Relaxed structures from a DFT study of Mn at the coincidence interface of Rh(111) with Si-terminated 3C-SiC(111)

They can include metastable forms and reference structures, such as a clean host or a free molecule. Learned potentials proposed many of the starting structures, and made any amorphous part.

A periodic cell (C36MnRh83Si36, net moment 2.6 μB), relaxed in r2SCAN with the first 30 atoms held:
156
Lattice="8.0618 4.6545 0 -8.0618 4.6545 0 0 0 25.4217" pbc="T T T"
Si -5.378 3.107 21.382
Si -0.003 3.106 21.382
Si 5.372 3.107 21.382
Si -2.696 4.651 21.382
Si 2.679 4.651 21.382
Si 8.053 4.651 21.382
Si -5.375 6.2 21.382
Si 0 6.201 21.382
Si 5.374 6.201 21.382
C -4.483 4.653 21.872
C 0.892 4.653 21.872
C 6.267 4.653 21.872
C 0.892 1.55 22.005
C -1.796 3.102 22.023
C 3.579 3.101 22.023
C -1.795 6.204 22.005
C 3.579 6.204 22.005
C 0.892 7.756 22.023
Rh -3.145 2.312 23.864
Rh -0.437 2.327 23.864
Rh 2.23 2.311 23.864
Rh -7.18 4.664 23.864
Rh -4.483 4.653 23.932
Rh -1.805 4.665 23.864
Rh 0.892 4.653 23.932
Rh 3.57 4.665 23.864
Rh 6.267 4.653 23.932
Rh -3.124 6.982 23.864
Rh -0.458 6.966 23.864
Rh 2.251 6.982 23.864
Rh 0.893 1.551 0.597
Rh -1.795 6.206 0.596
Rh 3.58 6.206 0.597
Rh -1.799 1.564 0.66
Rh -5.836 3.868 0.66
Rh -3.123 3.875 0.661
Rh -0.461 3.868 0.66
Rh 2.25 3.876 0.661
Rh 4.914 3.868 0.659
Rh -4.487 6.218 0.659
Rh 0.889 6.218 0.659
Rh -0.438 8.529 0.661
Rh -0.448 0.776 2.825
Rh -4.479 3.101 2.825
Rh 0.895 3.101 2.825
Rh -5.825 5.43 2.83
Rh -3.135 5.43 2.825
Rh -0.45 5.43 2.826
Rh 2.24 5.433 2.832
Rh 4.924 5.43 2.827
Rh -1.794 7.754 2.83
Rh -1.792 3.102 2.863
Rh 3.581 3.102 2.855
Rh 0.894 7.756 2.854
Rh -3.14 2.329 5.035
Rh -0.452 2.327 5.026
Rh 2.237 2.328 5.035
Rh -7.164 4.657 5.032
Rh -4.48 4.655 5.032
Rh -1.793 4.66 5.035
Rh 0.894 4.651 5.035
Rh 3.586 4.652 5.033
Rh 6.271 4.656 5.035
Rh -3.13 6.982 5.022
Rh -0.446 6.984 5.032
Rh 2.24 6.974 5.025
Rh -1.782 1.552 7.227
Rh 0.895 1.551 7.241
Rh -5.827 3.89 7.218
Rh -3.147 3.876 7.228
Rh -0.454 3.887 7.225
Rh 2.232 3.87 7.228
Rh 4.925 3.887 7.226
Rh -4.477 6.202 7.226
Rh -1.793 6.208 7.245
Rh 0.906 6.203 7.225
Rh 3.582 6.205 7.246
Rh -0.453 8.53 7.228
Rh -0.443 0.757 9.428
Rh -4.492 3.125 9.416
Rh -1.789 3.101 9.387
Rh 0.891 3.111 9.417
Rh 3.582 3.099 9.386
Mn -5.795 5.435 9.435
Rh -3.148 5.414 9.423
Rh -0.429 5.431 9.422
Rh 2.231 5.414 9.426
Rh 4.948 5.43 9.424
Rh -1.8 7.774 9.426
Rh 0.902 7.764 9.384
Rh -3.116 2.312 11.583
Rh -0.428 2.341 11.583
Rh 2.256 2.303 11.593
Rh -1.802 4.646 11.588
Rh -7.163 4.651 11.602
Rh 3.568 4.653 11.585
Rh -3.135 6.996 11.583
Rh -0.433 6.965 11.582
Rh 2.252 7.006 11.582
Rh -4.469 4.648 11.723
Rh 0.902 4.657 11.74
Rh 6.276 4.649 11.766
Si -2.723 1.601 13.801
Si 2.655 1.597 13.805
Si -0.034 3.057 13.802
Si -8.019 4.66 13.807
Si -2.644 4.655 13.799
Si 2.736 4.657 13.801
Si -0.036 6.253 13.8
Si -2.723 7.71 13.8
Si 2.655 7.716 13.802
C 0.889 4.656 14.348
C 6.261 4.656 14.347
C -4.485 4.656 14.358
C 0.888 1.553 14.502
C -1.799 3.104 14.498
C 3.575 3.105 14.5
C -1.799 6.206 14.498
C 3.575 6.209 14.499
C 0.887 7.761 14.495
Si -4.485 4.655 16.316
Si 0.89 4.655 16.313
Si 6.263 4.655 16.315
Si 0.889 1.552 16.367
Si -1.798 3.104 16.364
Si 3.577 3.104 16.365
Si -1.798 6.206 16.363
Si 3.577 6.208 16.364
Si 0.889 7.759 16.363
C -0.909 1.541 16.965
C -3.595 3.114 16.966
C 1.779 3.114 16.965
C -6.265 4.655 16.966
C -0.89 4.655 16.964
C 4.485 4.656 16.965
C -3.595 6.197 16.966
C 1.779 6.197 16.963
C -0.908 7.768 16.964
Si -0.906 1.543 18.86
Si -3.592 3.11 18.86
Si 1.782 3.11 18.86
Si -6.267 4.654 18.86
Si -0.892 4.654 18.859
Si 4.482 4.655 18.86
Si -3.592 6.198 18.86
Si 1.782 6.198 18.859
Si -0.906 7.764 18.86
C -2.699 1.564 19.475
C 2.676 1.563 19.474
C -0.013 3.09 19.474
C -8.053 4.653 19.474
C -2.678 4.653 19.474
C 2.696 4.653 19.474
C -0.012 6.218 19.474
C -2.7 7.745 19.474
C 2.674 7.745 19.474

A periodic cell (C36MnRh83Si36, net moment 3.1 μB), relaxed in r2SCAN with the first 30 atoms held:
156
Lattice="8.0618 4.6545 0 -8.0618 4.6545 0 0 0 25.4217" pbc="T T T"
Si -5.378 3.107 21.382
Si -0.003 3.106 21.382
Si 5.372 3.107 21.382
Si -2.696 4.651 21.382
Si 2.679 4.651 21.382
Si 8.053 4.651 21.382
Si -5.375 6.2 21.382
Si 0 6.201 21.382
Si 5.374 6.201 21.382
C -4.483 4.653 21.872
C 0.892 4.653 21.872
C 6.267 4.653 21.872
C 0.892 1.55 22.005
C -1.796 3.102 22.023
C 3.579 3.101 22.023
C -1.795 6.204 22.005
C 3.579 6.204 22.005
C 0.892 7.756 22.023
Rh -3.145 2.312 23.864
Rh -0.437 2.327 23.864
Rh 2.23 2.311 23.864
Rh -7.18 4.664 23.864
Rh -4.483 4.653 23.932
Rh -1.805 4.665 23.864
Rh 0.892 4.653 23.932
Rh 3.57 4.665 23.864
Rh 6.267 4.653 23.932
Rh -3.124 6.982 23.864
Rh -0.458 6.966 23.864
Rh 2.251 6.982 23.864
Rh 0.891 1.552 0.596
Rh -1.796 6.207 0.596
Rh 3.579 6.207 0.596
Rh -1.8 1.565 0.658
Rh -5.836 3.868 0.659
Rh -3.125 3.876 0.659
Rh -0.462 3.869 0.656
Rh 2.249 3.876 0.656
Rh 4.913 3.868 0.658
Rh -4.487 6.219 0.658
Rh 0.887 6.219 0.656
Rh -0.438 8.531 0.658
Rh -0.451 0.778 2.824
Rh -4.482 3.103 2.823
Rh 0.891 3.103 2.824
Rh -5.828 5.431 2.824
Rh -3.139 5.433 2.824
Rh -0.453 5.432 2.825
Rh 2.237 5.432 2.825
Rh 4.921 5.432 2.824
Rh -1.796 7.757 2.823
Rh -1.795 3.103 2.854
Rh 3.579 3.104 2.854
Rh 0.891 7.758 2.854
Rh -3.143 2.33 5.032
Rh -0.453 2.326 5.026
Rh 2.234 2.33 5.025
Rh -7.168 4.66 5.032
Rh -4.483 4.656 5.029
Rh -1.794 4.658 5.025
Rh 0.891 4.656 5.031
Rh 3.582 4.658 5.026
Rh 6.266 4.656 5.028
Rh -3.138 6.981 5.032
Rh -0.455 6.986 5.025
Rh 2.235 6.982 5.025
Rh 0.891 1.544 7.224
Rh -1.783 1.551 7.22
Rh -5.828 3.886 7.22
Rh -3.143 3.88 7.22
Rh -0.456 3.889 7.214
Rh 2.23 3.876 7.213
Rh 4.919 3.895 7.221
Rh -4.48 6.208 7.219
Rh -1.805 6.214 7.224
Rh 0.899 6.208 7.213
Rh 3.588 6.214 7.223
Rh -0.462 8.528 7.221
Rh -0.46 0.768 9.431
Rh -4.488 3.121 9.419
Rh -1.791 3.107 9.387
Rh 0.882 3.118 9.4
Rh 3.576 3.111 9.387
Rh -5.812 5.43 9.42
Rh -3.152 5.423 9.421
Rh -0.438 5.435 9.401
Rh 2.228 5.421 9.401
Rh 4.935 5.433 9.431
Rh -1.802 7.772 9.43
Rh 0.888 7.757 9.386
Rh -3.127 2.315 11.587
Rh 2.253 2.317 11.571
Rh -0.433 2.382 11.585
Rh -7.192 4.656 11.587
Rh -1.82 4.651 11.57
Rh 3.527 4.651 11.586
Rh -0.419 6.945 11.587
Rh -3.131 7.007 11.586
Rh 2.239 7.011 11.57
Mn 0.891 4.659 11.672
Rh -4.483 4.66 11.785
Rh 6.265 4.659 11.779
Si -2.721 1.602 13.807
Si 2.652 1.604 13.802
Si -0.035 3.049 13.813
Si -8.007 4.655 13.808
Si -2.63 4.655 13.803
Si 2.747 4.654 13.813
Si -0.035 6.261 13.814
Si -2.72 7.706 13.808
Si 2.654 7.704 13.803
C -4.483 4.654 14.344
C 6.267 4.654 14.346
C 0.892 4.655 14.353
C 0.892 1.55 14.508
C -1.797 3.102 14.508
C 3.581 3.101 14.509
C -1.796 6.207 14.509
C 3.581 6.206 14.508
C 0.893 7.759 14.509
Si -4.483 4.654 16.316
Si 0.892 4.654 16.31
Si 6.266 4.654 16.317
Si 0.893 1.55 16.37
Si -1.796 3.103 16.371
Si 3.579 3.101 16.371
Si -1.796 6.204 16.37
Si 3.579 6.206 16.37
Si 0.893 7.757 16.371
C -0.906 1.54 16.968
C -3.594 3.114 16.969
C 1.781 3.112 16.97
C -6.261 4.654 16.969
C -0.888 4.654 16.97
C 4.488 4.654 16.968
C -3.593 6.193 16.969
C 1.782 6.195 16.97
C -0.906 7.768 16.968
Si -0.904 1.543 18.862
Si -3.592 3.11 18.863
Si 1.783 3.109 18.861
Si -6.264 4.654 18.863
Si -0.891 4.654 18.861
Si 4.484 4.654 18.862
Si -3.592 6.196 18.863
Si 1.783 6.197 18.861
Si -0.904 7.764 18.862
C -2.698 1.563 19.475
C 2.677 1.563 19.477
C -0.012 3.09 19.476
C -8.051 4.652 19.476
C -2.677 4.652 19.477
C 2.698 4.652 19.476
C -0.01 6.218 19.476
C -2.699 7.744 19.476
C 2.675 7.744 19.477

A periodic cell (C36MnRh83Si36, net moment 2.3 μB), relaxed in r2SCAN with the first 30 atoms held:
156
Lattice="8.0618 4.6545 0 -8.0618 4.6545 0 0 0 25.4217" pbc="T T T"
Si -5.378 3.107 21.382
Si -0.003 3.106 21.382
Si 5.372 3.107 21.382
Si -2.696 4.651 21.382
Si 2.679 4.651 21.382
Si 8.053 4.651 21.382
Si -5.375 6.2 21.382
Si 0 6.201 21.382
Si 5.374 6.201 21.382
C -4.483 4.653 21.872
C 0.892 4.653 21.872
C 6.267 4.653 21.872
C 0.892 1.55 22.005
C -1.796 3.102 22.023
C 3.579 3.101 22.023
C -1.795 6.204 22.005
C 3.579 6.204 22.005
C 0.892 7.756 22.023
Rh -3.145 2.312 23.864
Rh -0.437 2.327 23.864
Rh 2.23 2.311 23.864
Rh -7.18 4.664 23.864
Rh -4.483 4.653 23.932
Rh -1.805 4.665 23.864
Rh 0.892 4.653 23.932
Rh 3.57 4.665 23.864
Rh 6.267 4.653 23.932
Rh -3.124 6.982 23.864
Rh -0.458 6.966 23.864
Rh 2.251 6.982 23.864
Rh 0.891 1.552 0.599
Rh -1.795 6.207 0.599
Rh 3.579 6.208 0.599
Rh -1.8 1.565 0.659
Rh -5.836 3.869 0.66
Rh -3.125 3.876 0.659
Rh -0.461 3.869 0.659
Rh 2.25 3.876 0.66
Rh 4.912 3.868 0.66
Rh -4.487 6.22 0.659
Rh 0.887 6.219 0.659
Rh -0.438 8.531 0.66
Rh -0.453 0.778 2.832
Rh -4.482 3.105 2.831
Rh 0.893 3.102 2.824
Rh -5.828 5.433 2.826
Rh -3.137 5.433 2.825
Rh -0.451 5.431 2.832
Rh 2.237 5.433 2.826
Rh 4.921 5.432 2.825
Rh -1.795 7.756 2.825
Rh -1.795 3.103 2.857
Rh 3.579 3.103 2.862
Rh 0.892 7.758 2.857
Rh -3.14 2.328 5.034
Rh -0.449 2.33 5.034
Rh 2.235 2.332 5.035
Rh -7.165 4.659 5.034
Rh -4.483 4.651 5.024
Rh -1.797 4.659 5.034
Rh 0.887 4.659 5.024
Rh 3.581 4.657 5.035
Rh 6.271 4.659 5.024
Rh -3.14 6.983 5.035
Rh -0.456 6.988 5.034
Rh 2.235 6.979 5.035
Rh -1.785 1.55 7.224
Rh 0.897 1.557 7.248
Rh -5.826 3.891 7.226
Rh -3.149 3.877 7.224
Rh -0.453 3.895 7.224
Rh 2.233 3.876 7.227
Rh 4.917 3.888 7.228
Rh -4.475 6.212 7.227
Rh -1.799 6.212 7.248
Rh 0.899 6.205 7.225
Rh 3.579 6.205 7.248
Rh -0.459 8.534 7.225
Rh -0.462 0.762 9.421
Rh -4.492 3.124 9.42
Rh -1.795 3.107 9.387
Rh 0.885 3.117 9.417
Mn 3.579 3.107 9.409
Rh -5.807 5.444 9.423
Rh -3.146 5.422 9.418
Rh -0.432 5.433 9.421
Rh 2.236 5.413 9.424
Rh 4.936 5.434 9.418
Rh -1.813 7.771 9.422
Rh 0.891 7.762 9.386
Rh -3.127 2.323 11.587
Rh -0.449 2.348 11.586
Rh 2.255 2.327 11.592
Rh 3.565 4.646 11.591
Rh -7.193 4.654 11.585
Rh -1.809 4.654 11.587
Rh -3.143 7.007 11.591
Rh -0.435 6.969 11.585
Rh 2.243 7.011 11.584
Rh -4.485 4.671 11.735
Rh 0.902 4.659 11.732
Rh 6.26 4.653 11.732
Si -2.717 1.598 13.8
Si 2.663 1.593 13.804
Si -0.033 3.056 13.801
Si 2.729 4.65 13.804
Si -8.012 4.654 13.801
Si -2.637 4.652 13.8
Si -0.032 6.251 13.801
Si -2.717 7.719 13.805
Si 2.657 7.709 13.802
C -4.481 4.65 14.354
C 0.887 4.653 14.354
C 6.268 4.657 14.354
C 0.895 1.551 14.494
C -1.796 3.102 14.501
C 3.579 3.102 14.502
C -1.798 6.208 14.494
C 3.578 6.201 14.494
C 0.891 7.756 14.499
Si -4.482 4.652 16.316
Si 0.89 4.654 16.316
Si 6.267 4.655 16.316
Si 0.893 1.551 16.362
Si -1.796 3.102 16.365
Si 3.579 3.102 16.367
Si -1.797 6.206 16.362
Si 3.579 6.203 16.362
Si 0.892 7.756 16.364
C -0.904 1.541 16.965
C -3.594 3.11 16.965
C 1.781 3.112 16.965
C -6.262 4.654 16.964
C -0.889 4.655 16.965
C 4.487 4.654 16.965
C -3.593 6.194 16.965
C 1.782 6.194 16.965
C -0.906 7.767 16.965
Si -0.903 1.543 18.86
Si -3.592 3.108 18.86
Si 1.783 3.109 18.86
Si -6.266 4.653 18.86
Si -0.892 4.654 18.86
Si 4.483 4.654 18.86
Si -3.591 6.197 18.86
Si 1.784 6.197 18.86
Si -0.904 7.763 18.86
C -2.697 1.563 19.474
C 2.677 1.563 19.474
C -0.012 3.09 19.474
C -8.052 4.652 19.474
C -2.677 4.652 19.474
C 2.698 4.652 19.474
C -0.01 6.217 19.474
C -2.699 7.744 19.474
C 2.675 7.744 19.474

A periodic cell (C36MnRh83Si36, net moment 3.2 μB), relaxed in r2SCAN with the first 30 atoms held:
156
Lattice="8.0618 4.6545 0 -8.0618 4.6545 0 0 0 25.4217" pbc="T T T"
Si -5.378 3.107 21.382
Si -0.003 3.106 21.382
Si 5.372 3.107 21.382
Si -2.696 4.651 21.382
Si 2.679 4.651 21.382
Si 8.053 4.651 21.382
Si -5.375 6.2 21.382
Si 0 6.201 21.382
Si 5.374 6.201 21.382
C -4.483 4.653 21.872
C 0.892 4.653 21.872
C 6.267 4.653 21.872
C 0.892 1.55 22.005
C -1.796 3.102 22.023
C 3.579 3.101 22.023
C -1.795 6.204 22.005
C 3.579 6.204 22.005
C 0.892 7.756 22.023
Rh -3.145 2.312 23.864
Rh -0.437 2.327 23.864
Rh 2.23 2.311 23.864
Rh -7.18 4.664 23.864
Rh -4.483 4.653 23.932
Rh -1.805 4.665 23.864
Rh 0.892 4.653 23.932
Rh 3.57 4.665 23.864
Rh 6.267 4.653 23.932
Rh -3.124 6.982 23.864
Rh -0.458 6.966 23.864
Rh 2.251 6.982 23.864
Rh 0.887 1.561 0.595
Rh -1.801 6.216 0.596
Rh 3.574 6.215 0.597
Rh -1.805 1.573 0.658
Rh -5.843 3.878 0.658
Rh -3.13 3.885 0.659
Rh -0.467 3.877 0.659
Rh 2.244 3.885 0.659
Rh 4.907 3.878 0.659
Rh -4.493 6.227 0.657
Rh 0.882 6.228 0.658
Rh -0.444 8.54 0.66
Rh -0.462 0.796 2.827
Rh -4.494 3.12 2.823
Rh 0.882 3.12 2.825
Rh -0.465 5.449 2.825
Rh 4.91 5.449 2.825
Rh -5.839 5.45 2.826
Rh -3.149 5.45 2.827
Rh 2.226 5.452 2.828
Rh -1.807 7.775 2.824
Rh -1.806 3.121 2.856
Rh 3.567 3.121 2.857
Rh 0.881 7.775 2.855
Rh -3.158 2.357 5.026
Rh -0.467 2.352 5.03
Rh 2.219 2.357 5.034
Rh -7.184 4.686 5.027
Rh -4.499 4.682 5.03
Rh -1.811 4.685 5.029
Rh 0.875 4.681 5.029
Rh 3.564 4.686 5.033
Rh 6.25 4.682 5.03
Rh -3.156 7.007 5.029
Rh -0.472 7.009 5.03
Rh 2.218 7.008 5.03
Rh -1.806 1.59 7.218
Rh 0.875 1.585 7.245
Rh -5.849 3.915 7.206
Rh -3.171 3.912 7.217
Rh -0.48 3.927 7.213
Rh 2.206 3.908 7.22
Rh 4.908 3.927 7.208
Rh -4.498 6.239 7.229
Rh -1.817 6.243 7.242
Rh 0.879 6.235 7.22
Rh 3.56 6.238 7.24
Rh -0.474 8.567 7.216
Rh -0.487 0.81 9.421
Rh -4.518 3.16 9.415
Rh -1.828 3.157 9.378
Rh 0.858 3.16 9.417
Rh 3.55 3.151 9.384
Rh -5.816 5.464 9.448
Rh -3.179 5.461 9.43
Rh -0.463 5.475 9.43
Rh 2.199 5.463 9.425
Rh 4.918 5.478 9.424
Rh -1.827 7.818 9.407
Rh 0.871 7.801 9.374
Mn 2.179 2.417 11.5
Rh -3.168 2.385 11.596
Rh -0.483 2.397 11.573
Rh -7.245 4.698 11.561
Rh -1.862 4.698 11.582
Rh 3.525 4.715 11.572
Rh -0.474 7.032 11.599
Rh -3.145 7.06 11.559
Rh 2.212 7.069 11.579
Rh 6.226 4.718 11.736
Rh 0.861 4.714 11.776
Rh -4.587 4.826 11.94
Si -2.707 1.578 13.79
Si -0.018 3.041 13.795
Si -8.003 4.628 13.79
Si -2.607 4.625 13.815
Si 2.744 4.634 13.796
Si -0.025 6.243 13.796
Si -2.697 7.69 13.787
Si 2.669 7.67 13.811
Si -5.347 6.156 13.884
C 0.901 4.638 14.35
C -4.441 4.584 14.4
C 6.279 4.634 14.354
C 0.923 1.53 14.479
C -1.773 3.073 14.505
C 3.586 3.066 14.48
C -1.785 6.188 14.504
C 3.593 6.172 14.504
C 0.904 7.74 14.503
Si -4.464 4.623 16.343
Si 0.899 4.642 16.312
Si 6.276 4.637 16.311
Si 0.907 1.537 16.36
Si -1.781 3.083 16.368
Si 3.586 3.083 16.361
Si -1.785 6.191 16.366
Si 3.589 6.184 16.367
Si 0.9 7.741 16.366
C -0.89 1.522 16.962
C -3.578 3.086 16.976
C 1.79 3.1 16.961
C -6.251 4.639 16.966
C -0.879 4.639 16.966
C 4.496 4.633 16.962
C -3.584 6.178 16.967
C 1.791 6.18 16.966
C -0.897 7.753 16.967
Si -0.895 1.532 18.859
Si -3.583 3.096 18.867
Si 1.789 3.101 18.859
Si -6.26 4.645 18.862
Si -0.885 4.645 18.861
Si 4.489 4.641 18.859
Si -3.585 6.189 18.863
Si 1.789 6.188 18.861
Si -0.899 7.755 18.861
C 2.682 1.555 19.473
C -0.007 3.082 19.473
C -2.672 4.643 19.475
C 2.703 4.644 19.473
C -0.005 6.21 19.474
C 5.372 6.205 19.473
C -2.694 7.736 19.475
C 2.681 7.736 19.474
C 0.016 9.298 19.475

A slab (C36MnRh83Si36, net moment 6 μB), relaxed in r2SCAN with the first 30 atoms held:
156
Lattice="8.0618 4.6545 0 -8.0618 4.6545 0 0 0 36.14" pbc="T T F"
Si -5.377 3.107 14.035
Si -0.003 3.106 14.035
Si 5.372 3.107 14.035
Si -2.696 4.651 14.035
Si 2.679 4.651 14.035
Si 8.054 4.651 14.035
Si -5.374 6.2 14.035
Si 0 6.201 14.035
Si 5.375 6.201 14.035
C -4.483 4.653 14.525
C 0.892 4.653 14.525
C 6.267 4.653 14.525
C 0.892 1.55 14.658
C -1.795 3.102 14.677
C 3.579 3.101 14.677
C -1.795 6.204 14.658
C 3.579 6.204 14.658
C 0.892 7.756 14.677
Rh -3.145 2.312 16.517
Rh -0.436 2.327 16.517
Rh 2.23 2.311 16.517
Rh -7.179 4.664 16.517
Rh -1.804 4.665 16.517
Rh 3.57 4.665 16.517
Rh -3.123 6.982 16.517
Rh -0.457 6.966 16.517
Rh 2.251 6.982 16.517
Rh -4.483 4.653 16.585
Rh 0.892 4.653 16.585
Rh 6.267 4.653 16.585
Si 2.683 1.55 6.496
Si -0.004 3.1 6.496
Si 5.371 3.1 6.496
Si -2.69 4.652 6.496
Si 2.685 4.652 6.496
Si 8.059 4.652 6.496
Si -0.004 6.205 6.496
Si 5.371 6.205 6.496
Si 2.683 7.755 6.496
C 0.892 1.549 7.093
C -1.795 3.101 7.094
C 3.58 3.101 7.094
C -4.482 4.652 7.089
C 0.892 4.652 7.089
C 6.267 4.652 7.089
C -1.795 6.204 7.093
C 3.58 6.204 7.093
C 0.892 7.755 7.094
Si 0.892 1.549 9.001
Si -1.795 3.101 9.002
Si 3.58 3.101 9.002
Si -4.482 4.652 8.996
Si 0.892 4.652 8.996
Si 6.267 4.652 8.996
Si -1.795 6.204 9.001
Si 3.579 6.204 9.001
Si 0.892 7.755 9.002
C -0.9 1.547 9.61
C -3.588 3.103 9.61
C 1.786 3.103 9.61
C -6.271 4.653 9.61
C -0.896 4.653 9.61
C 4.478 4.653 9.61
C -3.588 6.201 9.61
C 1.787 6.201 9.61
C -0.901 7.758 9.61
Si -0.9 1.547 11.513
Si -3.588 3.103 11.512
Si 1.786 3.103 11.513
Si -6.271 4.653 11.513
Si -0.896 4.653 11.513
Si 4.478 4.653 11.513
Si -3.588 6.202 11.513
Si 1.787 6.202 11.513
Si -0.901 7.758 11.513
C -2.696 1.56 12.121
C 2.679 1.56 12.121
C -0.01 3.092 12.121
C -8.054 4.652 12.121
C -2.679 4.651 12.121
C 2.695 4.652 12.121
C -0.008 6.214 12.121
C -2.697 7.746 12.121
C 2.677 7.746 12.121
Rh 0.889 1.548 18.67
Rh -1.801 1.563 18.736
Rh -5.838 3.867 18.736
Rh -3.126 3.871 18.737
Rh -0.464 3.867 18.735
Rh 2.247 3.873 18.736
Rh 4.912 3.867 18.735
Rh -4.489 6.217 18.736
Rh -1.798 6.203 18.67
Rh 0.887 6.216 18.736
Rh 3.577 6.203 18.67
Rh -0.441 8.526 18.737
Rh -0.455 0.772 20.9
Rh -4.485 3.098 20.9
Rh -1.797 3.098 20.937
Rh 0.889 3.098 20.901
Rh 3.575 3.1 20.93
Rh -5.831 5.426 20.906
Rh -3.141 5.426 20.9
Rh -0.457 5.427 20.903
Rh 2.233 5.43 20.907
Rh 4.917 5.426 20.903
Rh -1.801 7.75 20.907
Rh 0.888 7.754 20.93
Rh -3.149 2.324 23.107
Rh -0.46 2.323 23.101
Rh 2.228 2.322 23.108
Rh 0.887 4.647 23.11
Rh 3.576 4.649 23.108
Rh -7.172 4.652 23.109
Rh -4.489 4.651 23.111
Rh -1.801 4.654 23.108
Rh 6.264 4.652 23.11
Rh -3.14 6.977 23.1
Rh -0.456 6.979 23.107
Rh 2.231 6.971 23.1
Rh -1.802 1.547 25.317
Rh 0.884 1.548 25.306
Rh -5.833 3.873 25.311
Rh -3.153 3.877 25.319
Rh -0.46 3.875 25.317
Rh 2.228 3.867 25.319
Rh 4.917 3.874 25.317
Rh -4.488 6.2 25.311
Rh -1.801 6.202 25.311
Rh 0.886 6.199 25.317
Rh 3.572 6.2 25.311
Rh -0.454 8.531 25.319
Rh -0.443 0.773 27.493
Rh -4.497 3.109 27.495
Rh -1.804 3.1 27.49
Rh 0.89 3.085 27.494
Rh 3.567 3.086 27.495
Mn -5.832 5.425 27.503
Rh -3.157 5.427 27.493
Rh -0.458 5.425 27.49
Rh 2.231 5.423 27.488
Rh 4.916 5.427 27.49
Rh -1.8 7.753 27.49
Rh 0.893 7.763 27.495
Rh -3.146 2.317 29.638
Rh -0.455 2.318 29.638
Rh 2.227 2.314 29.64
Rh 6.256 4.648 29.638
Rh -7.175 4.652 29.639
Rh -4.496 4.652 29.639
Rh -1.802 4.65 29.637
Rh 0.883 4.651 29.637
Rh 3.571 4.651 29.638
Rh -3.15 6.972 29.639
Rh -0.462 6.973 29.639
Rh 2.228 6.98 29.638
